Relaxed structures from a DFT study of HCHO adsorbed on β-Si3N4(0001) with 6.0 NH2 and 6.0 NH per nm²

They can include metastable forms and reference structures, such as a clean host or a free molecule. Learned potentials proposed many of the starting structures, and made any amorphous part.

A slab (CH47N69OSi45), relaxed in r2SCAN+rVV10 with the first 60 atoms held:
163
Lattice="13.1581 0 0 -6.5791 11.3953 0 0 0 26" pbc="T T F"
H 10.907 0.976 5
H 6.859 1.361 5
H 1.971 1.461 5
H 4.328 4.775 5
H 0.28 5.159 5
H 8.55 5.26 5
H -2.251 8.573 5
H 6.859 8.957 5
H 1.971 9.058 5
H 4.546 1.866 5.36
H -0.657 2.727 5.36
H 9.268 3.005 5.359
H -2.033 5.664 5.36
H 5.922 6.525 5.36
H 2.689 6.803 5.359
H 4.546 9.463 5.36
H -0.657 10.323 5.36
H -3.89 10.602 5.359
N 8.772 0 6.197
Si 10.487 0.212 6.197
Si 7.731 1.379 6.197
Si 1.52 2.207 6.197
N -0.203 2.392 6.197
N 4.609 2.426 6.197
N 8.752 2.779 6.197
N 2.193 3.798 6.197
Si 3.908 4.011 6.197
Si 1.152 5.177 6.197
Si 8.099 6.006 6.197
N -1.97 6.225 6.197
N 6.376 6.191 6.197
N 2.173 6.577 6.197
N -4.386 7.597 6.197
Si -2.672 7.809 6.197
Si 7.731 8.975 6.197
Si 1.52 9.804 6.197
N -0.203 9.989 6.197
N 4.609 10.023 6.197
N -4.406 10.375 6.197
N 4.386 0 7.649
N 10.985 1.02 7.649
N 1.97 1.372 7.649
N 6.782 1.406 7.649
Si 5.059 1.591 7.649
Si -1.152 2.42 7.649
Si 9.251 3.586 7.649
N -2.193 3.799 7.649
N 4.406 4.818 7.649
N 0.203 5.205 7.649
N 8.549 5.171 7.649
Si -1.52 5.389 7.649
Si 5.427 6.218 7.649
Si 2.672 7.384 7.649
N 4.386 7.597 7.649
N -2.173 8.617 7.649
N 1.97 8.969 7.649
N 6.782 9.003 7.649
Si 5.059 9.188 7.649
Si -1.152 10.017 7.649
Si -3.908 11.183 7.649
N 8.772 -0.001 9.132
Si 10.493 0.2 9.102
Si 7.739 1.389 9.101
Si 1.506 2.208 9.102
N -0.219 2.392 9.094
N 4.618 2.413 9.095
N 8.759 2.792 9.094
N 2.193 3.798 9.129
Si 3.913 3.999 9.103
Si 1.159 5.188 9.102
Si 8.085 6.006 9.102
N -1.96 6.212 9.096
N 6.36 6.19 9.095
N 2.18 6.591 9.095
N -4.385 7.597 9.132
Si -2.664 7.797 9.102
Si 7.738 8.987 9.102
Si 1.506 9.804 9.103
N -0.22 9.99 9.096
N 4.616 10.01 9.095
N -4.398 10.389 9.095
N 10.99 1.002 10.556
N 1.95 1.377 10.555
N 6.795 1.418 10.557
Si 5.074 1.588 10.556
Si -1.162 2.408 10.556
Si 9.25 3.603 10.553
N -2.191 3.799 10.646
N 4.412 4.801 10.556
N 0.218 5.217 10.557
N 8.531 5.174 10.556
Si -1.5 5.385 10.557
Si 5.416 6.207 10.556
Si 2.666 7.398 10.559
N 4.385 7.596 10.649
N -2.167 8.599 10.558
N 1.95 8.972 10.558
N 6.793 9.012 10.554
Si 5.074 9.182 10.556
Si -1.165 10.006 10.557
Si -3.917 11.2 10.557
N 4.384 0 10.657
N -0.158 2.416 11.936
N 4.569 2.454 11.94
N 8.763 2.724 11.935
N -2.015 6.249 11.938
N 6.422 6.218 11.937
N 2.174 6.521 11.941
N -0.155 10.02 11.939
N 4.563 10.048 11.937
N -4.41 10.313 11.931
Si 10.481 0.227 12.021
Si 7.733 1.364 12.011
Si 1.535 2.207 12.025
Si 3.9 4.028 12.022
Si 1.146 5.156 12.022
Si 8.116 6.004 12.021
Si -2.684 7.82 12.017
Si 7.719 8.953 12.018
Si 1.541 9.805 12.022
N 8.774 0 12.185
N 2.197 3.794 12.179
N 8.772 7.593 12.185
H 4.139 1.824 12.616
H 9.522 2.675 12.614
H -0.499 3.086 12.624
H -2.429 5.616 12.622
H 2.929 6.475 12.625
H 6.08 6.89 12.623
H 4.152 9.415 12.623
H -3.664 10.278 12.623
H -0.498 10.687 12.627
N 10.919 1.127 13.429
N 6.741 1.342 13.442
N 2.082 1.368 13.418
N 4.339 4.923 13.433
N 0.146 5.079 13.427
N 8.678 5.172 13.427
N -2.231 8.714 13.434
N 6.721 8.885 13.427
N 2.096 8.975 13.43
H 6.103 2.124 13.526
H 1.755 0.432 13.598
H 11.898 1.334 13.566
H 8.37 4.219 13.559
H 5.321 5.128 13.555
H -0.517 5.824 13.579
H 1.798 8.021 13.569
H -1.238 8.869 13.555
H 6.058 9.633 13.569
H 4.266 0.08 14.021
H 10.489 0.802 14.284
H 7.296 1.258 14.285
H 2.298 1.878 14.261
H 3.939 4.557 14.286
H 0.629 4.827 14.278
H 8.606 5.703 14.284
H -2.643 8.345 14.281
H 7.211 8.658 14.281
H 2.057 9.509 14.286
C 4.718 0.367 14.986
H -1.093 11.067 15.383
O 4.368 1.345 15.599

A slab (CH47N69OSi45), relaxed in r2SCAN+rVV10 with the first 60 atoms held:
163
Lattice="13.1581 0 0 -6.5791 11.3953 0 0 0 26" pbc="T T F"
H 10.907 0.976 5
H 6.859 1.361 5
H 1.971 1.461 5
H 4.328 4.775 5
H 0.28 5.159 5
H 8.55 5.26 5
H -2.251 8.573 5
H 6.859 8.957 5
H 1.971 9.058 5
H 4.546 1.866 5.36
H -0.657 2.727 5.36
H 9.268 3.005 5.359
H -2.033 5.664 5.36
H 5.922 6.525 5.36
H 2.689 6.803 5.359
H 4.546 9.463 5.36
H -0.657 10.323 5.36
H -3.89 10.602 5.359
N 8.772 0 6.197
Si 10.487 0.212 6.197
Si 7.731 1.379 6.197
Si 1.52 2.207 6.197
N -0.203 2.392 6.197
N 4.609 2.426 6.197
N 8.752 2.779 6.197
N 2.193 3.798 6.197
Si 3.908 4.011 6.197
Si 1.152 5.177 6.197
Si 8.099 6.006 6.197
N -1.97 6.225 6.197
N 6.376 6.191 6.197
N 2.173 6.577 6.197
N -4.386 7.597 6.197
Si -2.672 7.809 6.197
Si 7.731 8.975 6.197
Si 1.52 9.804 6.197
N -0.203 9.989 6.197
N 4.609 10.023 6.197
N -4.406 10.375 6.197
N 4.386 0 7.649
N 10.985 1.02 7.649
N 1.97 1.372 7.649
N 6.782 1.406 7.649
Si 5.059 1.591 7.649
Si -1.152 2.42 7.649
Si 9.251 3.586 7.649
N -2.193 3.799 7.649
N 4.406 4.818 7.649
N 0.203 5.205 7.649
N 8.549 5.171 7.649
Si -1.52 5.389 7.649
Si 5.427 6.218 7.649
Si 2.672 7.384 7.649
N 4.386 7.597 7.649
N -2.173 8.617 7.649
N 1.97 8.969 7.649
N 6.782 9.003 7.649
Si 5.059 9.188 7.649
Si -1.152 10.017 7.649
Si -3.908 11.183 7.649
N 8.773 0.003 9.129
Si 10.494 0.202 9.102
Si 7.738 1.392 9.102
Si 1.506 2.208 9.102
N -0.219 2.392 9.094
N 4.62 2.413 9.096
N 8.759 2.793 9.095
N 2.194 3.797 9.124
Si 3.914 3.998 9.102
Si 1.158 5.184 9.102
Si 8.084 6.006 9.103
N -1.961 6.211 9.096
N 6.358 6.19 9.097
N 2.18 6.589 9.096
N -4.386 7.596 9.131
Si -2.665 7.796 9.102
Si 7.739 8.987 9.101
Si 1.507 9.809 9.099
N -0.218 9.989 9.095
N 4.617 10.01 9.096
N -4.398 10.389 9.095
Si 2.665 7.405 10.548
N 4.386 0 10.649
N 10.991 1.003 10.556
N 1.953 1.377 10.555
N 6.797 1.417 10.557
Si 5.077 1.586 10.556
Si -1.162 2.41 10.556
Si 9.247 3.602 10.557
N -2.194 3.8 10.649
N 4.41 4.799 10.558
N 0.217 5.21 10.556
N 8.529 5.174 10.558
Si -1.5 5.386 10.558
Si 5.414 6.204 10.559
N -2.168 8.599 10.557
N 1.96 8.983 10.553
N 6.796 9.014 10.556
Si 5.077 9.184 10.556
Si -1.165 10.005 10.555
Si -3.913 11.2 10.557
N 4.385 7.597 10.655
N -0.159 2.419 11.936
N 4.571 2.451 11.94
N 8.755 2.724 11.938
N 6.422 6.226 11.943
N -2.004 6.254 11.943
N 2.14 6.538 11.925
N -0.158 10.014 11.937
N 4.565 10.051 11.938
N -4.406 10.324 11.938
Si 10.481 0.23 12.021
Si 7.725 1.362 12.02
Si 1.537 2.206 12.024
Si 3.888 4.013 12.021
Si 1.137 5.156 12.027
Si 8.12 6.008 12.021
Si -2.677 7.823 12.022
Si 7.728 8.96 12.017
Si 1.535 9.809 12.015
N 2.191 3.801 12.157
N -4.383 7.596 12.183
N 2.197 11.394 12.186
H 4.151 1.821 12.624
H 9.511 2.682 12.62
H -0.501 3.087 12.626
H -2.404 5.621 12.634
H 6.104 6.932 12.607
H 4.177 9.415 12.632
H -3.658 10.293 12.629
H -0.499 10.688 12.622
H 2.737 6.744 12.714
N 10.919 1.128 13.429
N 6.725 1.294 13.429
N 2.088 1.393 13.438
N 8.677 5.174 13.427
N -2.245 8.728 13.43
N 6.723 8.887 13.427
N 2.064 8.97 13.444
N 4.425 4.734 13.508
N 0.186 5.079 13.457
H 5.377 5.082 13.47
H 1.763 0.448 13.578
H 11.896 1.338 13.572
H 6.063 2.047 13.558
H 8.369 4.222 13.562
H -1.268 8.938 13.572
H 6.081 9.655 13.567
H -0.485 5.803 13.662
H 1.57 8.117 13.666
H 3.833 5.441 13.922
H 10.475 0.827 14.285
H 7.222 1.089 14.285
H 1.982 1.959 14.276
H 0.655 4.726 14.281
H 8.621 5.707 14.284
H -2.685 8.414 14.284
H 7.231 8.682 14.277
H 2.084 9.573 14.257
H 4.093 2.522 15.046
C 3.627 3.389 15.545
O 2.425 3.529 15.596
H 4.316 4.072 16.072

A slab (CH47N69OSi45), relaxed in r2SCAN+rVV10 with the first 60 atoms held:
163
Lattice="13.1581 0 0 -6.5791 11.3953 0 0 0 26" pbc="T T F"
H 10.907 0.976 5
H 6.859 1.361 5
H 1.971 1.461 5
H 4.328 4.775 5
H 0.28 5.159 5
H 8.55 5.26 5
H -2.251 8.573 5
H 6.859 8.957 5
H 1.971 9.058 5
H 4.546 1.866 5.36
H -0.657 2.727 5.36
H 9.268 3.005 5.359
H -2.033 5.664 5.36
H 5.922 6.525 5.36
H 2.689 6.803 5.359
H 4.546 9.463 5.36
H -0.657 10.323 5.36
H -3.89 10.602 5.359
N 8.772 0 6.197
Si 10.487 0.212 6.197
Si 7.731 1.379 6.197
Si 1.52 2.207 6.197
N -0.203 2.392 6.197
N 4.609 2.426 6.197
N 8.752 2.779 6.197
N 2.193 3.798 6.197
Si 3.908 4.011 6.197
Si 1.152 5.177 6.197
Si 8.099 6.006 6.197
N -1.97 6.225 6.197
N 6.376 6.191 6.197
N 2.173 6.577 6.197
N -4.386 7.597 6.197
Si -2.672 7.809 6.197
Si 7.731 8.975 6.197
Si 1.52 9.804 6.197
N -0.203 9.989 6.197
N 4.609 10.023 6.197
N -4.406 10.375 6.197
N 4.386 0 7.649
N 10.985 1.02 7.649
N 1.97 1.372 7.649
N 6.782 1.406 7.649
Si 5.059 1.591 7.649
Si -1.152 2.42 7.649
Si 9.251 3.586 7.649
N -2.193 3.799 7.649
N 4.406 4.818 7.649
N 0.203 5.205 7.649
N 8.549 5.171 7.649
Si -1.52 5.389 7.649
Si 5.427 6.218 7.649
Si 2.672 7.384 7.649
N 4.386 7.597 7.649
N -2.173 8.617 7.649
N 1.97 8.969 7.649
N 6.782 9.003 7.649
Si 5.059 9.188 7.649
Si -1.152 10.017 7.649
Si -3.908 11.183 7.649
N 8.772 0 9.129
Si 10.492 0.2 9.102
Si 7.738 1.391 9.102
Si 1.505 2.207 9.102
N -0.22 2.39 9.096
N 4.617 2.413 9.095
N 8.76 2.792 9.094
N 2.192 3.798 9.132
Si 3.913 3.999 9.102
Si 1.159 5.189 9.102
Si 8.085 6.006 9.102
N -1.962 6.212 9.095
N 6.36 6.191 9.095
N 2.181 6.59 9.095
N -4.387 7.598 9.132
Si -2.666 7.797 9.101
Si 7.737 8.988 9.103
Si 1.507 9.805 9.102
N -0.219 9.988 9.095
N 4.618 10.01 9.095
N -4.397 10.389 9.096
N 10.988 1.001 10.557
N 1.952 1.376 10.558
N 6.797 1.421 10.555
Si 5.079 1.59 10.557
Si -1.165 2.405 10.557
Si 9.245 3.601 10.556
N 10.964 3.796 10.646
N 4.408 4.805 10.554
N 0.215 5.218 10.556
N 8.531 5.175 10.556
Si -1.505 5.381 10.554
Si 5.415 6.208 10.556
Si 2.667 7.4 10.556
N 4.386 7.598 10.649
N -2.17 8.601 10.557
N 1.952 8.972 10.556
N 6.795 9.018 10.559
Si 5.073 9.186 10.559
Si -1.162 10.006 10.556
Si -3.911 11.199 10.557
N 4.387 0.001 10.657
N -0.159 2.419 11.938
N 4.558 2.461 11.932
N 8.75 2.728 11.936
N -2.023 6.243 11.935
N 6.42 6.218 11.937
N 2.173 6.523 11.938
N -0.159 10.01 11.939
N 4.56 10.05 11.941
N -4.402 10.318 11.939
Si 10.471 0.228 12.022
Si 7.722 1.365 12.025
Si 1.535 2.212 12.017
Si 3.894 4.032 12.018
Si 1.141 5.163 12.021
Si 8.114 6.004 12.021
Si -2.685 7.815 12.011
Si 7.721 8.957 12.022
Si 1.538 9.803 12.022
N 2.19 3.8 12.185
N 8.771 7.595 12.185
N 2.187 11.394 12.179
H 4.155 1.832 12.623
H 9.501 2.688 12.625
H -0.501 3.093 12.622
H -2.444 5.61 12.614
H 2.926 6.484 12.624
H 6.078 6.89 12.623
H 4.143 9.419 12.625
H -3.654 10.282 12.627
H -0.49 10.697 12.615
N 10.904 1.132 13.428
N 6.723 1.311 13.418
N 2.083 1.373 13.434
N 4.334 4.93 13.427
N 0.14 5.092 13.427
N 8.675 5.175 13.429
N -2.207 8.684 13.442
N 6.725 8.891 13.43
N 2.093 8.975 13.433
H -1.209 8.844 13.523
H 1.722 0.435 13.555
H 11.881 1.334 13.58
H 6.076 2.062 13.599
H 8.365 4.223 13.567
H 5.313 5.13 13.569
H -0.531 5.835 13.559
H 1.779 8.022 13.556
H 6.047 9.626 13.568
H 4.522 0.061 14.032
H 10.444 0.84 14.278
H 7.059 0.87 14.261
H 1.97 1.913 14.281
H 3.892 4.619 14.281
H 0.636 4.888 14.284
H 8.609 5.71 14.284
H -2.554 8.243 14.285
H 7.208 8.66 14.287
H 1.976 9.505 14.286
C -2.031 10.92 14.997
H -3.018 10.603 15.394
O -1.008 10.732 15.607

A slab (CH47N69OSi45), relaxed in r2SCAN+rVV10 with the first 60 atoms held:
163
Lattice="13.1581 0 0 -6.5791 11.3953 0 0 0 26" pbc="T T F"
H 10.907 0.976 5
H 6.859 1.361 5
H 1.971 1.461 5
H 4.328 4.775 5
H 0.28 5.159 5
H 8.55 5.26 5
H -2.251 8.573 5
H 6.859 8.957 5
H 1.971 9.058 5
H 4.546 1.866 5.36
H -0.657 2.727 5.36
H 9.268 3.005 5.359
H -2.033 5.664 5.36
H 5.922 6.525 5.36
H 2.689 6.803 5.359
H 4.546 9.463 5.36
H -0.657 10.323 5.36
H -3.89 10.602 5.359
N 8.772 0 6.197
Si 10.487 0.212 6.197
Si 7.731 1.379 6.197
Si 1.52 2.207 6.197
N -0.203 2.392 6.197
N 4.609 2.426 6.197
N 8.752 2.779 6.197
N 2.193 3.798 6.197
Si 3.908 4.011 6.197
Si 1.152 5.177 6.197
Si 8.099 6.006 6.197
N -1.97 6.225 6.197
N 6.376 6.191 6.197
N 2.173 6.577 6.197
N -4.386 7.597 6.197
Si -2.672 7.809 6.197
Si 7.731 8.975 6.197
Si 1.52 9.804 6.197
N -0.203 9.989 6.197
N 4.609 10.023 6.197
N -4.406 10.375 6.197
N 4.386 0 7.649
N 10.985 1.02 7.649
N 1.97 1.372 7.649
N 6.782 1.406 7.649
Si 5.059 1.591 7.649
Si -1.152 2.42 7.649
Si 9.251 3.586 7.649
N -2.193 3.799 7.649
N 4.406 4.818 7.649
N 0.203 5.205 7.649
N 8.549 5.171 7.649
Si -1.52 5.389 7.649
Si 5.427 6.218 7.649
Si 2.672 7.384 7.649
N 4.386 7.597 7.649
N -2.173 8.617 7.649
N 1.97 8.969 7.649
N 6.782 9.003 7.649
Si 5.059 9.188 7.649
Si -1.152 10.017 7.649
Si -3.908 11.183 7.649
N 8.772 -0.001 9.13
Si 10.493 0.2 9.102
Si 7.738 1.39 9.102
Si 1.506 2.209 9.1
N -0.219 2.393 9.094
N 4.616 2.412 9.096
N 8.759 2.793 9.095
N 2.192 3.798 9.132
Si 3.914 3.999 9.104
Si 1.158 5.189 9.103
Si 8.084 6.007 9.102
N -1.961 6.213 9.095
N 6.359 6.19 9.095
N 2.181 6.59 9.095
N -4.386 7.598 9.131
Si -2.665 7.798 9.102
Si 7.737 8.987 9.102
Si 1.507 9.804 9.102
N -0.219 9.988 9.095
N 4.618 10.01 9.095
N -4.398 10.389 9.095
N 10.989 1.004 10.555
N 1.952 1.374 10.555
N 6.795 1.417 10.556
Si 5.076 1.586 10.556
Si -1.168 2.412 10.552
Si 9.243 3.604 10.556
N -2.196 3.802 10.646
N 4.41 4.8 10.56
N 0.216 5.22 10.559
N 8.53 5.178 10.557
Si -1.504 5.388 10.558
Si 5.415 6.206 10.557
Si 2.669 7.398 10.558
N 4.387 7.597 10.649
N -2.169 8.6 10.557
N 1.953 8.971 10.556
N 6.795 9.018 10.557
Si 5.075 9.185 10.557
Si -1.161 10.004 10.556
Si -3.911 11.196 10.556
N -2.192 11.393 10.654
N -0.162 2.431 11.931
N 4.562 2.452 11.935
N 8.75 2.729 11.936
N 6.421 6.22 11.938
N -2.017 6.252 11.942
N 2.18 6.519 11.941
N -0.155 10.013 11.939
N 4.564 10.052 11.938
N -4.408 10.324 11.94
Si 10.476 0.229 12.018
Si 7.723 1.366 12.021
Si 1.53 2.214 12.007
Si 3.901 4.025 12.027
Si 1.147 5.16 12.022
Si 8.114 6.008 12.021
Si -2.684 7.825 12.019
Si 7.721 8.959 12.021
Si 1.541 9.805 12.019
N 8.772 0 12.178
N 2.194 3.794 12.182
N -4.387 7.598 12.185
H 9.502 2.69 12.624
H -0.497 3.113 12.612
H -2.439 5.619 12.621
H 2.934 6.473 12.626
H 6.076 6.889 12.625
H 4.145 9.42 12.62
H -3.656 10.28 12.626
H -0.486 10.702 12.614
H 4.207 1.827 12.652
N 10.913 1.134 13.423
N 6.741 1.285 13.436
N 2.01 1.357 13.447
N 4.342 4.913 13.441
N 0.148 5.087 13.43
N 8.675 5.177 13.429
N -2.239 8.731 13.43
N 6.723 8.894 13.429
N 2.104 8.976 13.425
H 1.616 0.426 13.518
H 5.329 5.111 13.542
H -1.251 8.912 13.549
H 11.889 1.352 13.559
H 8.353 4.229 13.566
H -0.524 5.83 13.559
H 1.802 8.022 13.564
H 6.045 9.629 13.568
H 6.101 2.035 13.658
H 4.477 0.254 14.277
H 10.476 0.827 14.281
H 7.241 1.002 14.268
H 1.786 1.898 14.274
H 3.987 4.491 14.29
H 0.654 4.896 14.284
H 8.605 5.713 14.283
H -2.645 8.366 14.282
H 7.203 8.656 14.285
H 2.058 9.51 14.281
C 4.042 0.834 15.112
O 4.484 1.903 15.457
H 3.212 0.343 15.66

A slab (CH47N69OSi45), relaxed in r2SCAN+rVV10 with the first 60 atoms held:
163
Lattice="13.1581 0 0 -6.5791 11.3953 0 0 0 26" pbc="T T F"
H 10.907 0.976 5
H 6.859 1.361 5
H 1.971 1.461 5
H 4.328 4.775 5
H 0.28 5.159 5
H 8.55 5.26 5
H -2.251 8.573 5
H 6.859 8.957 5
H 1.971 9.058 5
H 4.546 1.866 5.36
H -0.657 2.727 5.36
H 9.268 3.005 5.359
H -2.033 5.664 5.36
H 5.922 6.525 5.36
H 2.689 6.803 5.359
H 4.546 9.463 5.36
H -0.657 10.323 5.36
H -3.89 10.602 5.359
N 8.772 0 6.197
Si 10.487 0.212 6.197
Si 7.731 1.379 6.197
Si 1.52 2.207 6.197
N -0.203 2.392 6.197
N 4.609 2.426 6.197
N 8.752 2.779 6.197
N 2.193 3.798 6.197
Si 3.908 4.011 6.197
Si 1.152 5.177 6.197
Si 8.099 6.006 6.197
N -1.97 6.225 6.197
N 6.376 6.191 6.197
N 2.173 6.577 6.197
N -4.386 7.597 6.197
Si -2.672 7.809 6.197
Si 7.731 8.975 6.197
Si 1.52 9.804 6.197
N -0.203 9.989 6.197
N 4.609 10.023 6.197
N -4.406 10.375 6.197
N 4.386 0 7.649
N 10.985 1.02 7.649
N 1.97 1.372 7.649
N 6.782 1.406 7.649
Si 5.059 1.591 7.649
Si -1.152 2.42 7.649
Si 9.251 3.586 7.649
N -2.193 3.799 7.649
N 4.406 4.818 7.649
N 0.203 5.205 7.649
N 8.549 5.171 7.649
Si -1.52 5.389 7.649
Si 5.427 6.218 7.649
Si 2.672 7.384 7.649
N 4.386 7.597 7.649
N -2.173 8.617 7.649
N 1.97 8.969 7.649
N 6.782 9.003 7.649
Si 5.059 9.188 7.649
Si -1.152 10.017 7.649
Si -3.908 11.183 7.649
N 8.774 0.001 9.13
Si 10.494 0.203 9.103
Si 7.738 1.39 9.103
Si 1.505 2.208 9.102
N -0.22 2.396 9.096
N 4.617 2.41 9.097
N 8.762 2.791 9.095
N 2.191 3.799 9.132
Si 3.913 3.997 9.102
Si 1.157 5.19 9.104
Si 8.082 6.004 9.101
N -1.961 6.213 9.1
N 6.358 6.187 9.096
N 2.181 6.591 9.095
N 8.768 7.594 9.123
Si -2.672 7.797 9.094
Si 7.737 8.986 9.1
Si 1.51 9.805 9.102
N -0.216 9.985 9.094
N 4.619 10.012 9.094
N -4.4 10.388 9.094
N -2.19 8.611 10.542
N 10.991 1.009 10.556
N 1.955 1.375 10.555
N 6.796 1.415 10.557
Si 5.078 1.581 10.559
Si -1.163 2.415 10.559
Si 9.245 3.598 10.559
N 4.409 4.798 10.556
N 0.216 5.225 10.562
N 8.529 5.17 10.554
Si -1.503 5.397 10.569
Si 5.413 6.203 10.556
Si 2.67 7.401 10.556
N 1.972 8.979 10.552
N 6.794 9.014 10.553
Si 5.075 9.185 10.555
Si -1.157 10.001 10.555
Si -3.91 11.196 10.554
N -2.193 3.808 10.661
N 4.389 7.596 10.65
N -2.192 11.39 10.652
N -0.154 2.421 11.937
N 4.571 2.45 11.941
N 8.749 2.718 11.937
N 6.412 6.203 11.943
N 2.181 6.522 11.94
N -0.136 9.988 11.912
N 4.576 10.056 11.938
N -4.411 10.316 11.935
Si 10.482 0.232 12.02
Si 7.718 1.35 12.025
Si 1.54 2.207 12.017
Si 3.903 4.02 12.02
Si 1.152 5.159 12.021
Si 8.106 5.997 12.015
N -2.011 6.271 11.965
Si -2.706 7.832 11.988
Si 7.716 8.953 12.017
Si 1.548 9.803 12.019
N 2.199 3.795 12.181
N 8.758 7.586 12.157
N 2.202 11.393 12.187
H 4.176 1.817 12.634
H 9.504 2.676 12.62
H -0.489 3.099 12.622
H -2.473 5.631 12.614
H 2.948 6.463 12.61
H 6.075 6.881 12.625
H 4.159 9.422 12.619
H -3.687 10.327 12.647
H -0.573 10.43 12.712
O -2.249 8.76 13.271
N 10.921 1.134 13.428
N 6.734 1.299 13.447
N 2.09 1.372 13.431
N 4.334 4.922 13.431
N 0.151 5.079 13.427
N 8.687 5.178 13.422
N 6.727 8.881 13.431
N 2.106 8.978 13.427
H -0.53 5.813 13.548
H 1.728 0.442 13.582
H 11.899 1.343 13.568
H 6.095 2.068 13.588
H 8.385 4.226 13.568
H 5.313 5.123 13.576
H 1.879 8.007 13.575
H 6.067 9.63 13.58
H 10.48 0.826 14.282
H 7.256 1.102 14.291
H 2.033 1.924 14.277
H 3.892 4.603 14.282
H 0.643 4.884 14.288
H 8.638 5.72 14.274
H 7.224 8.646 14.279
H 2.197 9.505 14.282
H -1.823 7.206 14.571
C -2.011 8.286 14.593
H -0.075 8.827 14.627
H -2.907 8.466 15.197
N -0.897 8.933 15.217
H -1.076 9.929 15.287
